Relaxed crystal structures

Cu2InAlSe4 (I-4), relaxed in HSE06:
{"group": "I-4", "cell": {"a": 5.731, "c": 11.393}, "sites": [["Cu", "2a", 0, 0, 0], ["Cu", "2c", 0, 0.5, 0.25], ["In", "2b", 0, 0, 0.5], ["Al", "2d", 0, 0.5, 0.75], ["Se", "8g", 0.2342, 0.2421, 0.8683]]}

Cu2InAlTe4 (I-4), relaxed in HSE06:
{"group": "I-4", "cell": {"a": 6.16, "c": 12.268}, "sites": [["Cu", "2a", 0, 0, 0], ["Cu", "2c", 0, 0.5, 0.25], ["In", "2b", 0, 0, 0.5], ["Al", "2d", 0, 0.5, 0.75], ["Te", "8g", 0.2372, 0.2345, 0.8697]]}

Cu2GaAlTe4 (I-4), relaxed in HSE06:
{"group": "I-4", "cell": {"a": 6.072, "c": 12.005}, "sites": [["Cu", "2a", 0, 0, 0], ["Cu", "2c", 0, 0.5, 0.25], ["Ga", "2b", 0, 0, 0.5], ["Al", "2d", 0, 0.5, 0.75], ["Te", "8g", 0.2495, 0.2451, 0.8746]]}

Cu2BeSiTe4 (I-4), relaxed in HSE06:
{"group": "I-4", "cell": {"a": 5.919, "c": 11.489}, "sites": [["Cu", "2a", 0, 0, 0], ["Cu", "2c", 0, 0.5, 0.25], ["Si", "2b", 0, 0, 0.5], ["Be", "2d", 0, 0.5, 0.75], ["Te", "8g", 0.2444, 0.2639, 0.8707]]}

Cu2AlBTe4 (I-4), relaxed in HSE06:
{"group": "I-4", "cell": {"a": 5.879, "c": 11.392}, "sites": [["Cu", "2a", 0, 0, 0], ["Cu", "2c", 0, 0.5, 0.25], ["B", "2b", 0, 0, 0.5], ["Al", "2d", 0, 0.5, 0.75], ["Te", "8g", 0.278, 0.2696, 0.885]]}

LiBaCuSiTe4 (I-4), relaxed in HSE06:
{"group": "I-4", "cell": {"a": 7.379, "c": 9.11}, "sites": [["Ba", "2a", 0, 0, 0], ["Cu", "2c", 0, 0.5, 0.25], ["Si", "2b", 0, 0, 0.5], ["Li", "2d", 0, 0.5, 0.75], ["Te", "8g", 0.1833, 0.2066, 0.3396]]}

Cu2ZnSiTe4 (I-4), relaxed in HSE06:
{"group": "I-4", "cell": {"a": 6.024, "c": 11.878}, "sites": [["Cu", "2a", 0, 0, 0], ["Cu", "2c", 0, 0.5, 0.25], ["Si", "2b", 0, 0, 0.5], ["Zn", "2d", 0, 0.5, 0.75], ["Te", "8g", 0.2604, 0.2508, 0.8773]]}

CuAlSi2As4 (I-4), relaxed in HSE06:
{"group": "I-4", "cell": {"a": 5.569, "c": 10.909}, "sites": [["Si", "2a", 0, 0, 0], ["Si", "2c", 0, 0.5, 0.25], ["Cu", "2b", 0, 0, 0.5], ["Al", "2d", 0, 0.5, 0.75], ["As", "8g", 0.2564, 0.2412, 0.879]]}

Cu2BeSiTe4 (I-42m), relaxed in HSE06:
{"group": "I-42m", "cell": {"a": 5.795, "c": 12.004}, "sites": [["Be", "2a", 0, 0, 0], ["Si", "2b", 0, 0, 0.5], ["Cu", "4d", 0, 0.5, 0.25], ["Te", "8i", 0.2451, 0.2451, 0.122]]}

Cu2BeSiTe4 (Pc), relaxed in HSE06:
{"group": "Pn", "cell": {"a": 8.322, "b": 7.104, "c": 6.817, "beta": 89.91}, "sites": [["Cu", "2a", 0.25, 0.3362, 0], ["Be", "2a", 0.7469, 0.3237, -0.0047], ["Cu", "2a", -0.0012, 0.8417, -0.0016], ["Si", "2a", 0.5005, 0.8265, -0.0044], ["Te", "2a", 0.2479, 0.3492, 0.3786], ["Te", "2a", 0.7516, 0.3264, 0.357], ["Te", "2a", 0.0068, 0.8356, 0.3776], ["Te", "2a", 0.4911, 0.8174, 0.3688]]}
